Relaxed structures from a DFT study of an adatom of In on free-standing monolayer 2H-MoSe2

They can include metastable forms and reference structures, such as a clean host or a free molecule. Learned potentials proposed many of the starting structures, and made any amorphous part.

A slab (InMo36Se72, net moment 1 μB), relaxed in r2SCAN+rVV10:
109
Lattice="19.822 0 0 -9.911 17.1663 0 0 0 19" pbc="T T F"
Se 3.312 1.91 6.726
Se 6.61 1.907 6.723
Se 9.912 1.907 6.716
Se 13.213 1.907 6.723
Se 16.511 1.91 6.726
Se -1.654 4.765 6.729
Se 1.656 4.765 6.729
Se 4.959 4.768 6.722
Se 8.261 4.767 6.715
Se 11.563 4.767 6.715
Se 14.865 4.768 6.722
Se -3.303 7.629 6.717
Se 0.001 7.627 6.72
Se 3.305 7.629 6.717
Se 6.609 7.627 6.716
Se 9.912 7.627 6.715
Se 13.214 7.627 6.716
Se -4.954 10.488 6.718
Se -1.651 10.489 6.716
Se 1.653 10.489 6.716
Se 4.955 10.488 6.717
Se 8.26 10.486 6.723
Se 11.564 10.486 6.723
Se -6.61 13.348 6.73
Se 6.612 13.348 6.729
Se 9.912 13.341 6.727
Se -3.304 13.351 6.721
Se 0.001 13.35 6.716
Se 3.306 13.351 6.72
Se -4.954 16.215 6.729
Se -1.65 16.211 6.717
Se 1.651 16.21 6.717
Se 4.956 16.215 6.729
Se 0.001 1.906 6.757
Se -8.257 16.211 6.758
Se 8.259 16.211 6.758
Mo 0.001 0 8.409
Mo 3.327 0.023 8.392
Mo 9.912 0 8.373
Mo 16.496 0.023 8.392
Mo 1.684 2.866 8.392
Mo 4.962 2.863 8.384
Mo 8.264 2.862 8.374
Mo 11.559 2.862 8.374
Mo 14.861 2.863 8.384
Mo 18.139 2.866 8.392
Mo -3.306 5.728 8.378
Mo 0.001 5.724 8.382
Mo 3.308 5.728 8.378
Mo 6.613 5.723 8.374
Mo 9.912 5.72 8.372
Mo 13.211 5.723 8.374
Mo -1.651 8.583 8.374
Mo 1.652 8.583 8.374
Mo 4.958 8.58 8.373
Mo 8.26 8.576 8.374
Mo 11.563 8.576 8.374
Mo 14.866 8.58 8.373
Mo -6.602 11.436 8.379
Mo -3.302 11.442 8.374
Mo 0.001 11.443 8.372
Mo 3.303 11.442 8.374
Mo 6.603 11.436 8.378
Mo 9.912 11.436 8.384
Mo -4.952 14.302 8.382
Mo -1.65 14.303 8.374
Mo 1.651 14.303 8.374
Mo 4.954 14.302 8.382
Mo 8.27 14.272 8.392
Mo 11.553 14.273 8.393
Mo -3.295 17.164 8.378
Mo 3.296 17.164 8.378
Se 0.001 1.946 10.041
Se 6.621 1.908 10.033
Se 9.912 1.907 10.031
Se 13.203 1.908 10.033
Se -1.66 4.782 10.038
Se 1.662 4.782 10.037
Se 4.964 4.777 10.033
Se 8.263 4.768 10.03
Se 11.561 4.768 10.03
Se 14.86 4.777 10.033
Se -3.304 7.634 10.032
Se 0.001 7.635 10.032
Se 3.306 7.634 10.032
Se 6.609 7.627 10.031
Se 9.912 7.624 10.03
Se 13.214 7.627 10.031
Se -4.95 10.484 10.032
Se -1.65 10.489 10.03
Se 1.651 10.489 10.03
Se 4.951 10.484 10.032
Se 8.255 10.477 10.034
Se 11.568 10.477 10.034
Se -6.598 13.334 10.038
Se -3.297 13.346 10.032
Se 0.001 13.348 10.03
Se 3.299 13.346 10.032
Se 6.599 13.334 10.038
Se -8.224 16.192 10.043
Se -4.936 16.211 10.038
Se -1.645 16.209 10.032
Se 1.646 16.209 10.032
Se 4.938 16.211 10.038
Se 8.225 16.192 10.042
Se 3.329 1.92 10.055
Se 16.494 1.92 10.055
Se 9.912 13.322 10.056
In -0.002 0.002 12.285

A slab (InMo36Se72, net moment 1 μB), relaxed in r2SCAN+rVV10:
109
Lattice="19.822 0 0 -9.911 17.1663 0 0 0 19" pbc="T T F"
Se 3.309 1.91 6.728
Se 6.608 1.907 6.724
Se 9.91 1.907 6.717
Se 13.211 1.907 6.724
Se 16.51 1.91 6.728
Se -1.657 4.765 6.73
Se 1.654 4.765 6.73
Se 4.956 4.768 6.724
Se 8.258 4.767 6.716
Se 11.561 4.767 6.716
Se 14.863 4.768 6.724
Se -3.305 7.629 6.718
Se -0.001 7.626 6.721
Se 3.303 7.629 6.718
Se 6.607 7.627 6.717
Se 9.91 7.627 6.716
Se 13.212 7.627 6.717
Se -4.956 10.488 6.718
Se -1.654 10.489 6.717
Se 1.651 10.489 6.717
Se 4.953 10.488 6.718
Se 8.258 10.486 6.724
Se 11.562 10.486 6.724
Se -6.612 13.348 6.73
Se 6.61 13.348 6.73
Se 9.91 13.342 6.728
Se -3.307 13.351 6.721
Se -0.001 13.35 6.717
Se 3.304 13.351 6.721
Se -4.957 16.215 6.73
Se -1.652 16.211 6.718
Se 1.65 16.211 6.718
Se 4.954 16.215 6.73
Se -0.001 1.906 6.76
Se -8.26 16.211 6.76
Se 8.258 16.211 6.76
Mo -0.001 -0.001 8.411
Mo 3.325 0.022 8.394
Mo 9.91 0 8.374
Mo 16.495 0.022 8.394
Mo 1.682 2.867 8.394
Mo 4.96 2.863 8.385
Mo 8.262 2.862 8.375
Mo 11.557 2.862 8.375
Mo 14.859 2.863 8.385
Mo 18.137 2.867 8.394
Mo -3.308 5.728 8.379
Mo -0.001 5.723 8.383
Mo 3.306 5.728 8.379
Mo 6.61 5.723 8.375
Mo 9.91 5.72 8.373
Mo 13.209 5.723 8.375
Mo -1.653 8.583 8.375
Mo 1.651 8.583 8.375
Mo 4.956 8.58 8.374
Mo 8.258 8.576 8.375
Mo 11.561 8.577 8.375
Mo 14.863 8.58 8.374
Mo -6.604 11.436 8.379
Mo -3.304 11.442 8.375
Mo -0.001 11.443 8.373
Mo 3.301 11.442 8.375
Mo 6.601 11.436 8.379
Mo 9.91 11.436 8.385
Mo -4.955 14.302 8.383
Mo -1.652 14.303 8.375
Mo 1.649 14.303 8.375
Mo 4.952 14.302 8.383
Mo 8.267 14.272 8.394
Mo 11.552 14.272 8.394
Mo -3.297 17.164 8.379
Mo 3.294 17.164 8.38
Se -0.001 1.947 10.044
Se 6.619 1.908 10.034
Se 9.91 1.907 10.031
Se 13.2 1.908 10.034
Se -1.663 4.783 10.039
Se 1.66 4.783 10.039
Se 4.962 4.777 10.034
Se 8.261 4.768 10.031
Se 11.559 4.768 10.031
Se 14.857 4.777 10.034
Se -3.307 7.635 10.033
Se -0.001 7.634 10.033
Se 3.304 7.635 10.033
Se 6.607 7.627 10.031
Se 9.91 7.625 10.031
Se 13.212 7.627 10.031
Se -4.952 10.484 10.033
Se -1.652 10.49 10.031
Se 1.649 10.489 10.031
Se 4.949 10.484 10.033
Se 8.253 10.477 10.034
Se 11.566 10.477 10.034
Se -6.6 13.334 10.039
Se -3.299 13.347 10.033
Se -0.001 13.348 10.031
Se 3.296 13.346 10.033
Se 6.597 13.334 10.039
Se -8.225 16.19 10.044
Se -4.938 16.211 10.039
Se -1.647 16.209 10.033
Se 1.644 16.209 10.033
Se 4.935 16.211 10.039
Se 8.223 16.191 10.044
Se 3.327 1.92 10.056
Se 16.492 1.92 10.056
Se 9.91 13.321 10.056
In 19.819 -0.001 12.284

A slab (InMo36Se72, net moment 1 μB), relaxed in HSE06:
109
Lattice="19.6876 0 0 -9.8438 17.05 0 0 0 19" pbc="T T F"
Se 0 1.904 6.704
Se 3.29 1.9 6.683
Se 6.565 1.894 6.68
Se 9.844 1.895 6.674
Se 13.123 1.894 6.68
Se 16.398 1.9 6.683
Se -1.644 4.738 6.684
Se 1.644 4.738 6.684
Se 4.923 4.739 6.68
Se 8.203 4.737 6.674
Se 11.484 4.737 6.673
Se 14.765 4.739 6.68
Se -3.281 7.581 6.676
Se 0 7.577 6.679
Se 3.281 7.581 6.676
Se 6.562 7.578 6.674
Se 9.844 7.577 6.674
Se 13.125 7.578 6.674
Se -4.92 10.419 6.676
Se -1.64 10.42 6.676
Se 1.64 10.42 6.676
Se 4.92 10.419 6.676
Se 8.201 10.417 6.68
Se 11.486 10.417 6.68
Se 9.844 13.25 6.683
Se -6.564 13.258 6.684
Se -3.282 13.262 6.68
Se 0 13.261 6.676
Se 3.282 13.262 6.68
Se 6.563 13.258 6.684
Se -8.198 16.099 6.705
Se -4.92 16.106 6.684
Se -1.639 16.102 6.676
Se 1.639 16.102 6.676
Se 4.92 16.106 6.684
Se 8.198 16.099 6.705
Mo -0.001 0.005 8.342
Mo 3.309 0.025 8.341
Mo 9.844 0 8.325
Mo 16.378 0.025 8.34
Mo 4.929 2.846 8.334
Mo 8.207 2.844 8.325
Mo 11.481 2.844 8.325
Mo 14.759 2.846 8.334
Mo 1.676 2.856 8.341
Mo 18.012 2.855 8.34
Mo -3.283 5.693 8.33
Mo 0 5.686 8.334
Mo 3.283 5.693 8.33
Mo 6.566 5.686 8.325
Mo 9.844 5.683 8.323
Mo 13.122 5.686 8.325
Mo -4.922 8.525 8.326
Mo -1.641 8.528 8.327
Mo 1.641 8.528 8.327
Mo 4.922 8.525 8.326
Mo 8.203 8.521 8.325
Mo 11.485 8.521 8.325
Mo -6.556 11.361 8.33
Mo -3.28 11.366 8.327
Mo 0 11.367 8.325
Mo 3.279 11.365 8.327
Mo 6.555 11.361 8.33
Mo 9.844 11.358 8.334
Mo -4.92 14.208 8.334
Mo -1.639 14.208 8.327
Mo 1.638 14.208 8.327
Mo 4.92 14.207 8.334
Mo 8.21 14.169 8.34
Mo 11.477 14.169 8.34
Mo -3.274 17.047 8.33
Mo 3.273 17.047 8.33
Se 0 1.922 9.986
Se 3.306 1.909 9.996
Se 6.574 1.896 9.977
Se 9.844 1.896 9.975
Se 13.114 1.896 9.977
Se 16.382 1.909 9.995
Se 4.929 4.746 9.978
Se 8.206 4.738 9.974
Se 11.482 4.738 9.974
Se 14.759 4.746 9.978
Se -1.649 4.751 9.983
Se 1.648 4.751 9.984
Se -3.283 7.585 9.978
Se 0 7.584 9.978
Se 3.282 7.585 9.978
Se 6.563 7.577 9.975
Se 9.844 7.575 9.974
Se 13.124 7.577 9.975
Se -4.917 10.415 9.978
Se -1.639 10.421 9.977
Se 1.639 10.421 9.977
Se 4.917 10.415 9.978
Se 8.198 10.409 9.978
Se 11.489 10.409 9.978
Se -6.555 13.248 9.984
Se 6.554 13.247 9.984
Se 9.844 13.231 9.996
Se -3.277 13.259 9.978
Se 0 13.26 9.977
Se 3.276 13.259 9.978
Se -8.182 16.09 9.984
Se -4.907 16.103 9.983
Se -1.635 16.101 9.978
Se 1.635 16.101 9.978
Se 4.906 16.103 9.983
Se 8.181 16.09 9.984
In 9.844 17.042 12.327

A slab (InMo36Se72, charge -1), relaxed in r2SCAN+rVV10:
109
Lattice="19.822 0 0 -9.911 17.1663 0 0 0 19" pbc="T T F"
Se 9.909 1.906 6.749
Se 11.56 4.766 6.748
Se 6.606 7.627 6.749
Se 9.909 7.627 6.749
Se 13.212 7.627 6.746
Se -0.003 1.905 6.795
Se 3.312 1.91 6.759
Se 6.608 1.908 6.759
Se 13.21 1.907 6.757
Se 16.508 1.909 6.759
Se -1.657 4.765 6.762
Se 1.654 4.763 6.765
Se 4.957 4.768 6.758
Se 8.258 4.767 6.751
Se 14.862 4.767 6.755
Se -3.305 7.629 6.75
Se 0 7.626 6.752
Se 3.303 7.629 6.754
Se -4.956 10.489 6.751
Se -1.653 10.489 6.751
Se 1.651 10.489 6.752
Se 4.953 10.489 6.755
Se 8.258 10.486 6.757
Se 11.56 10.486 6.756
Se -6.613 13.349 6.764
Se 6.61 13.35 6.768
Se 9.91 13.34 6.758
Se -3.306 13.351 6.753
Se -0.001 13.351 6.753
Se 3.304 13.35 6.756
Se -8.261 16.211 6.795
Se -4.957 16.215 6.766
Se -1.652 16.21 6.754
Se 1.649 16.21 6.755
Se 4.953 16.214 6.766
Se 8.257 16.211 6.797
Mo 3.321 0.026 8.425
Mo 6.615 -0.001 8.412
Mo 9.909 0.003 8.407
Mo 13.205 -0.001 8.412
Mo 16.493 0.027 8.426
Mo 1.687 2.86 8.424
Mo 4.958 2.863 8.418
Mo 8.265 2.86 8.407
Mo 11.554 2.861 8.406
Mo 14.861 2.86 8.416
Mo 18.132 2.866 8.424
Mo -0.004 5.727 8.414
Mo 3.308 5.726 8.411
Mo 6.609 5.726 8.407
Mo 9.91 5.721 8.403
Mo 13.208 5.726 8.404
Mo 16.513 5.727 8.408
Mo -1.649 8.581 8.405
Mo 1.647 8.582 8.407
Mo 4.959 8.579 8.407
Mo 8.255 8.576 8.406
Mo 11.565 8.575 8.404
Mo 14.86 8.579 8.403
Mo -3.304 11.445 8.406
Mo -0.001 11.442 8.405
Mo 3.3 11.445 8.409
Mo 6.604 11.435 8.412
Mo 9.909 11.437 8.416
Mo 13.217 11.435 8.409
Mo -4.95 14.3 8.415
Mo -1.655 14.301 8.408
Mo 1.653 14.3 8.409
Mo 4.947 14.302 8.417
Mo 8.276 14.271 8.426
Mo 11.546 14.273 8.425
Mo 9.91 17.164 8.445
Se 3.328 1.92 10.089
Se 6.619 1.909 10.065
Se 9.91 1.907 10.063
Se 13.2 1.91 10.064
Se 16.491 1.922 10.088
Se -0.004 1.952 10.071
Se -1.664 4.784 10.066
Se 1.659 4.782 10.066
Se 4.963 4.777 10.065
Se 8.261 4.769 10.059
Se 11.559 4.769 10.059
Se 14.856 4.777 10.061
Se -3.307 7.634 10.059
Se -0.002 7.634 10.064
Se 3.303 7.634 10.062
Se 6.608 7.627 10.063
Se 9.911 7.625 10.058
Se 13.213 7.627 10.06
Se -4.952 10.483 10.06
Se -1.653 10.489 10.059
Se 1.649 10.489 10.061
Se 4.95 10.484 10.063
Se 8.255 10.476 10.065
Se 11.566 10.475 10.062
Se -6.6 13.333 10.067
Se -3.299 13.345 10.065
Se -0.002 13.348 10.061
Se 3.296 13.346 10.067
Se 6.598 13.335 10.068
Se 9.911 13.318 10.09
Se -8.221 16.187 10.071
Se -4.939 16.211 10.067
Se -1.647 16.208 10.063
Se 1.643 16.209 10.063
Se 4.934 16.212 10.071
Se 8.219 16.19 10.074
In 0.008 0.008 12.254

A slab (InMo36Se72, charge -1, net moment 2 μB), relaxed in r2SCAN+rVV10:
109
Lattice="19.822 0 0 -9.911 17.1663 0 0 0 19" pbc="T T F"
Se 9.91 1.906 6.747
Se 8.259 4.767 6.749
Se 11.561 4.767 6.749
Se 6.606 7.628 6.747
Se 9.91 7.627 6.749
Se 13.214 7.628 6.747
Se -0.002 1.91 6.789
Se 3.314 1.912 6.754
Se 6.609 1.908 6.755
Se 13.211 1.908 6.755
Se 16.506 1.913 6.755
Se -1.655 4.768 6.761
Se 1.653 4.767 6.762
Se 4.958 4.768 6.755
Se 14.862 4.769 6.755
Se -3.305 7.631 6.751
Se -0.001 7.628 6.751
Se 3.303 7.63 6.751
Se -4.954 10.488 6.751
Se -1.652 10.489 6.75
Se 1.651 10.489 6.75
Se 4.953 10.488 6.752
Se 8.259 10.485 6.755
Se 11.562 10.485 6.756
Se -6.609 13.347 6.761
Se -0.001 13.35 6.75
Se 6.607 13.347 6.762
Se 9.911 13.336 6.756
Se -3.305 13.35 6.751
Se 3.303 13.35 6.751
Se -8.257 16.208 6.79
Se -4.955 16.213 6.762
Se -1.651 16.21 6.751
Se 1.649 16.21 6.752
Se 4.953 16.213 6.762
Se 8.256 16.21 6.792
Mo 0.003 0.001 8.434
Mo 3.327 0.032 8.421
Mo 6.615 0 8.409
Mo 9.91 0.003 8.404
Mo 13.205 0 8.409
Mo 16.489 0.032 8.421
Mo 1.692 2.864 8.421
Mo 4.96 2.863 8.414
Mo 8.264 2.859 8.404
Mo 11.555 2.86 8.405
Mo 14.859 2.863 8.414
Mo 18.128 2.868 8.421
Mo -3.309 5.729 8.409
Mo -0.002 5.73 8.412
Mo 3.308 5.727 8.409
Mo 6.609 5.726 8.405
Mo 9.91 5.721 8.403
Mo 13.21 5.726 8.404
Mo -1.649 8.582 8.405
Mo 1.647 8.583 8.405
Mo 4.958 8.579 8.405
Mo 8.255 8.575 8.405
Mo 11.565 8.575 8.405
Mo 14.862 8.58 8.404
Mo -6.604 11.435 8.409
Mo -3.302 11.446 8.405
Mo 0 11.443 8.404
Mo 3.3 11.446 8.406
Mo 6.603 11.435 8.409
Mo 9.91 11.435 8.414
Mo -4.949 14.298 8.412
Mo -1.654 14.3 8.405
Mo 1.652 14.3 8.405
Mo 4.947 14.299 8.413
Mo 8.273 14.262 8.421
Mo 11.549 14.263 8.421
Se -0.002 1.95 10.067
Se 3.33 1.922 10.086
Se 6.618 1.909 10.062
Se 9.91 1.906 10.061
Se 13.201 1.909 10.062
Se 16.489 1.923 10.085
Se -1.661 4.784 10.065
Se 1.659 4.783 10.064
Se 4.963 4.776 10.062
Se 8.261 4.768 10.058
Se 11.559 4.769 10.058
Se 14.857 4.777 10.061
Se -3.306 7.635 10.06
Se -0.001 7.635 10.064
Se 3.304 7.634 10.06
Se 6.607 7.627 10.061
Se 9.91 7.624 10.058
Se 13.213 7.628 10.061
Se -4.951 10.484 10.06
Se -1.651 10.49 10.059
Se 1.649 10.49 10.059
Se 4.949 10.484 10.06
Se 8.255 10.476 10.062
Se 11.566 10.476 10.062
Se -6.597 13.334 10.066
Se -3.298 13.347 10.064
Se -0.001 13.348 10.059
Se 3.297 13.347 10.064
Se 6.596 13.334 10.066
Se 9.911 13.317 10.086
Se -8.223 16.189 10.066
Se -4.939 16.21 10.064
Se -1.646 16.209 10.06
Se 1.644 16.209 10.06
Se 4.936 16.21 10.066
Se 8.222 16.19 10.063
In 9.907 17.163 12.253

A slab (InMo36Se72, charge -1), relaxed in r2SCAN+rVV10:
109
Lattice="19.822 0 0 -9.911 17.1663 0 0 0 19" pbc="T T F"
Se 0.004 1.969 6.654
Se 3.283 1.909 6.782
Se 6.595 1.907 6.778
Se 9.914 1.905 6.769
Se 13.233 1.907 6.778
Se 16.546 1.909 6.783
Se -1.647 4.754 6.796
Se 1.653 4.755 6.796
Se 4.954 4.768 6.772
Se 8.259 4.765 6.771
Se 11.569 4.765 6.771
Se 14.875 4.768 6.772
Se -3.296 7.631 6.772
Se 0.003 7.627 6.772
Se 3.302 7.631 6.772
Se 6.606 7.625 6.773
Se 9.914 7.624 6.772
Se 13.223 7.625 6.773
Se -4.95 10.489 6.774
Se -1.648 10.492 6.774
Se 1.654 10.491 6.774
Se 4.957 10.489 6.774
Se 8.257 10.48 6.778
Se 11.572 10.48 6.778
Se -6.605 13.346 6.77
Se 6.611 13.346 6.77
Se 9.914 13.32 6.772
Se -3.307 13.354 6.778
Se 0.003 13.353 6.771
Se 3.313 13.354 6.778
Se -8.306 16.213 6.834
Se -4.971 16.218 6.776
Se -1.652 16.212 6.77
Se 1.658 16.212 6.77
Se 4.978 16.218 6.777
Se 8.312 16.213 6.834
Mo 3.312 0.017 8.44
Mo 9.914 0.001 8.426
Mo 16.516 0.016 8.44
Mo 0.002 0.243 8.443
Mo -1.581 2.814 8.442
Mo 1.589 2.816 8.442
Mo 4.946 2.874 8.435
Mo 8.261 2.858 8.426
Mo 11.567 2.857 8.427
Mo 14.882 2.874 8.436
Mo 0.003 5.734 8.437
Mo 3.319 5.732 8.433
Mo 6.608 5.718 8.429
Mo 9.914 5.717 8.427
Mo 13.221 5.719 8.429
Mo 16.509 5.734 8.433
Mo -4.947 8.582 8.43
Mo -1.643 8.584 8.431
Mo 1.65 8.584 8.431
Mo 4.954 8.582 8.431
Mo 8.259 8.571 8.43
Mo 11.57 8.571 8.43
Mo -6.593 11.444 8.434
Mo -3.3 11.443 8.43
Mo 0.003 11.449 8.429
Mo 3.306 11.442 8.431
Mo 6.6 11.444 8.435
Mo 9.915 11.42 8.437
Mo 8.273 14.218 8.442
Mo 11.555 14.217 8.442
Mo -4.961 14.308 8.434
Mo -1.648 14.306 8.428
Mo 1.654 14.306 8.428
Mo 4.968 14.308 8.435
Mo -3.304 17.163 8.43
Mo 3.31 17.163 8.43
Se 3.305 1.913 10.107
Se 6.604 1.907 10.082
Se 9.914 1.905 10.082
Se 13.224 1.907 10.082
Se 16.524 1.913 10.107
Se -1.65 4.764 10.079
Se 1.656 4.765 10.08
Se 4.959 4.773 10.092
Se 8.261 4.764 10.083
Se 11.567 4.764 10.083
Se 14.87 4.773 10.092
Se -3.297 7.634 10.091
Se 0.003 7.633 10.094
Se 3.303 7.634 10.09
Se 6.607 7.624 10.086
Se 9.914 7.621 10.085
Se 13.222 7.624 10.085
Se -4.947 10.486 10.089
Se -1.647 10.493 10.086
Se 1.653 10.493 10.086
Se 4.953 10.486 10.089
Se 8.255 10.472 10.088
Se 11.574 10.472 10.088
Se -6.595 13.338 10.105
Se 6.601 13.338 10.105
Se 9.914 13.304 10.114
Se -3.301 13.353 10.084
Se 0.003 13.354 10.086
Se 3.307 13.353 10.084
Se -8.279 16.206 10.054
Se -4.956 16.218 10.091
Se -1.648 16.212 10.085
Se 1.654 16.212 10.085
Se 4.962 16.218 10.091
Se 8.285 16.206 10.055
Se 0.004 1.973 10.255
In 9.914 16.955 12.346

A slab (InMo36Se72, charge -1), relaxed in HSE06:
109
Lattice="19.6876 0 0 -9.8438 17.05 0 0 0 19" pbc="T T F"
Se 0 1.993 6.645
Se 3.252 1.895 6.771
Se 6.543 1.892 6.764
Se 9.844 1.891 6.755
Se 13.144 1.892 6.765
Se 16.435 1.895 6.771
Se -1.639 4.744 6.778
Se 1.64 4.744 6.778
Se 4.914 4.735 6.757
Se 8.199 4.728 6.756
Se 11.488 4.729 6.756
Se 14.774 4.735 6.757
Se -3.277 7.586 6.757
Se 0 7.59 6.756
Se 3.277 7.586 6.757
Se 6.556 7.57 6.758
Se 9.844 7.567 6.757
Se 13.132 7.57 6.758
Se -4.918 10.417 6.759
Se -1.64 10.427 6.759
Se 1.64 10.427 6.759
Se 4.918 10.417 6.759
Se 8.194 10.401 6.764
Se 11.494 10.401 6.764
Se -6.561 13.247 6.751
Se 6.561 13.247 6.751
Se 9.844 13.213 6.762
Se -3.29 13.267 6.766
Se 0 13.267 6.757
Se 3.29 13.268 6.766
Se -8.271 16.092 6.837
Se -4.949 16.107 6.763
Se -1.647 16.104 6.757
Se 1.647 16.104 6.757
Se 4.949 16.107 6.763
Se 8.271 16.091 6.837
Mo 3.282 0.012 8.421
Mo 9.844 0 8.405
Mo 16.406 0.012 8.421
Mo 0 0.289 8.421
Mo -1.586 2.835 8.421
Mo 1.587 2.835 8.421
Mo 8.2 2.836 8.405
Mo 11.488 2.836 8.405
Mo 4.905 2.854 8.414
Mo 14.783 2.854 8.414
Mo -3.291 5.7 8.411
Mo 0 5.711 8.415
Mo 3.291 5.7 8.411
Mo 6.558 5.676 8.407
Mo 9.844 5.673 8.405
Mo 13.13 5.676 8.407
Mo -4.916 8.525 8.409
Mo -1.637 8.534 8.409
Mo 1.637 8.534 8.409
Mo 4.916 8.525 8.409
Mo 8.198 8.506 8.408
Mo 11.489 8.506 8.408
Mo 9.844 11.327 8.416
Mo -6.547 11.361 8.414
Mo -3.281 11.367 8.409
Mo 0 11.375 8.408
Mo 3.281 11.367 8.41
Mo 6.547 11.361 8.414
Mo 8.209 14.092 8.423
Mo 11.479 14.092 8.423
Mo -4.937 14.21 8.415
Mo -1.64 14.212 8.407
Mo 1.64 14.212 8.407
Mo 4.937 14.21 8.415
Mo -3.29 17.044 8.409
Mo 3.29 17.044 8.409
Se -8.248 16.089 10.013
Se 8.249 16.089 10.013
Se 3.273 1.902 10.074
Se 6.552 1.893 10.052
Se 9.844 1.892 10.054
Se 13.135 1.893 10.052
Se 16.415 1.902 10.074
Se 4.919 4.74 10.064
Se 8.201 4.728 10.054
Se 11.486 4.728 10.054
Se 14.768 4.74 10.063
Se -1.644 4.755 10.053
Se 1.644 4.755 10.053
Se -3.278 7.588 10.062
Se 0 7.596 10.066
Se 3.278 7.588 10.062
Se 6.557 7.568 10.056
Se 9.844 7.563 10.055
Se 13.131 7.568 10.056
Se -4.914 10.413 10.062
Se -1.639 10.428 10.058
Se 1.639 10.428 10.058
Se 4.914 10.413 10.062
Se 8.192 10.392 10.059
Se 11.496 10.392 10.059
Se -6.549 13.238 10.084
Se 6.549 13.238 10.084
Se 9.844 13.192 10.084
Se -3.284 13.266 10.055
Se 0 13.268 10.058
Se 3.284 13.266 10.055
Se -4.932 16.107 10.065
Se -1.642 16.105 10.056
Se 1.642 16.105 10.056
Se 4.933 16.107 10.065
Se 0 1.994 10.216
In 9.843 16.846 12.355

A slab (InMo36Se72, charge +1), relaxed in r2SCAN+rVV10:
109
Lattice="19.822 0 0 -9.911 17.1663 0 0 0 19" pbc="T T F"
Se 0.001 1.9 6.724
Se 3.306 1.907 6.695
Se 6.607 1.908 6.681
Se 9.913 1.908 6.674
Se 13.218 1.909 6.681
Se 16.519 1.908 6.696
Se -1.655 4.761 6.689
Se 1.654 4.76 6.689
Se 4.957 4.765 6.68
Se 8.26 4.767 6.672
Se 11.563 4.768 6.672
Se 14.865 4.766 6.68
Se -3.306 7.628 6.675
Se -0.001 7.623 6.678
Se 3.304 7.626 6.674
Se 6.608 7.627 6.673
Se 9.911 7.627 6.672
Se 13.213 7.629 6.673
Se -4.959 10.491 6.676
Se -1.654 10.491 6.673
Se 1.653 10.49 6.673
Se 4.958 10.49 6.675
Se 8.261 10.489 6.681
Se 11.559 10.49 6.681
Se 9.911 13.348 6.697
Se -6.615 13.352 6.691
Se -3.31 13.356 6.68
Se 0.001 13.354 6.673
Se 3.311 13.356 6.679
Se 6.616 13.353 6.691
Se -8.265 16.215 6.725
Se -4.962 16.218 6.692
Se -1.653 16.215 6.676
Se 1.655 16.215 6.676
Se 4.964 16.218 6.692
Se 8.267 16.215 6.725
Mo 6.612 0.002 8.34
Mo 9.912 0.001 8.332
Mo 13.213 0.002 8.34
Mo 4.962 2.864 8.347
Mo 8.262 2.862 8.333
Mo 11.562 2.862 8.333
Mo 14.862 2.865 8.347
Mo 0 5.719 8.343
Mo 3.308 5.724 8.339
Mo 6.611 5.721 8.332
Mo 9.911 5.72 8.33
Mo 13.212 5.723 8.333
Mo 16.514 5.725 8.339
Mo -1.654 8.583 8.332
Mo 1.653 8.582 8.331
Mo 4.957 8.581 8.331
Mo 8.259 8.578 8.333
Mo 11.561 8.579 8.333
Mo 14.864 8.582 8.332
Mo -3.306 11.444 8.333
Mo 0 11.445 8.329
Mo 3.305 11.444 8.332
Mo 6.607 11.438 8.34
Mo 9.91 11.435 8.348
Mo 13.213 11.438 8.341
Mo -4.959 14.306 8.346
Mo -1.652 14.307 8.333
Mo 1.653 14.307 8.333
Mo 4.96 14.307 8.345
Mo 0 -0.001 8.39
Mo 3.315 0.013 8.362
Mo 16.51 0.013 8.362
Mo 1.671 2.865 8.361
Mo 18.154 2.866 8.361
Mo 8.265 14.288 8.362
Mo 11.558 14.287 8.363
Se 0.001 1.946 10.019
Se 3.327 1.92 10.02
Se 6.621 1.911 9.998
Se 9.912 1.908 9.99
Se 13.204 1.911 9.998
Se 16.498 1.921 10.019
Se -1.661 4.786 10.005
Se 1.661 4.786 10.004
Se 4.965 4.777 9.997
Se 8.263 4.769 9.989
Se 11.56 4.77 9.99
Se 14.857 4.778 9.997
Se -3.307 7.636 9.992
Se 0 7.635 9.991
Se 3.306 7.634 9.991
Se 6.608 7.627 9.99
Se 9.91 7.624 9.99
Se 13.213 7.629 9.99
Se -4.952 10.485 9.993
Se -1.651 10.492 9.988
Se 1.651 10.491 9.988
Se 4.951 10.484 9.992
Se 8.255 10.475 9.998
Se 11.565 10.476 9.998
Se -6.598 13.334 10.007
Se -3.299 13.349 9.993
Se 3.3 13.349 9.993
Se 6.598 13.334 10.006
Se 9.911 13.324 10.02
Se 0.001 13.351 9.988
Se -8.226 16.193 10.02
Se -4.937 16.212 10.006
Se -1.645 16.212 9.993
Se 1.647 16.212 9.993
Se 4.939 16.212 10.005
Se 8.227 16.193 10.021
In 0.002 0.007 12.328
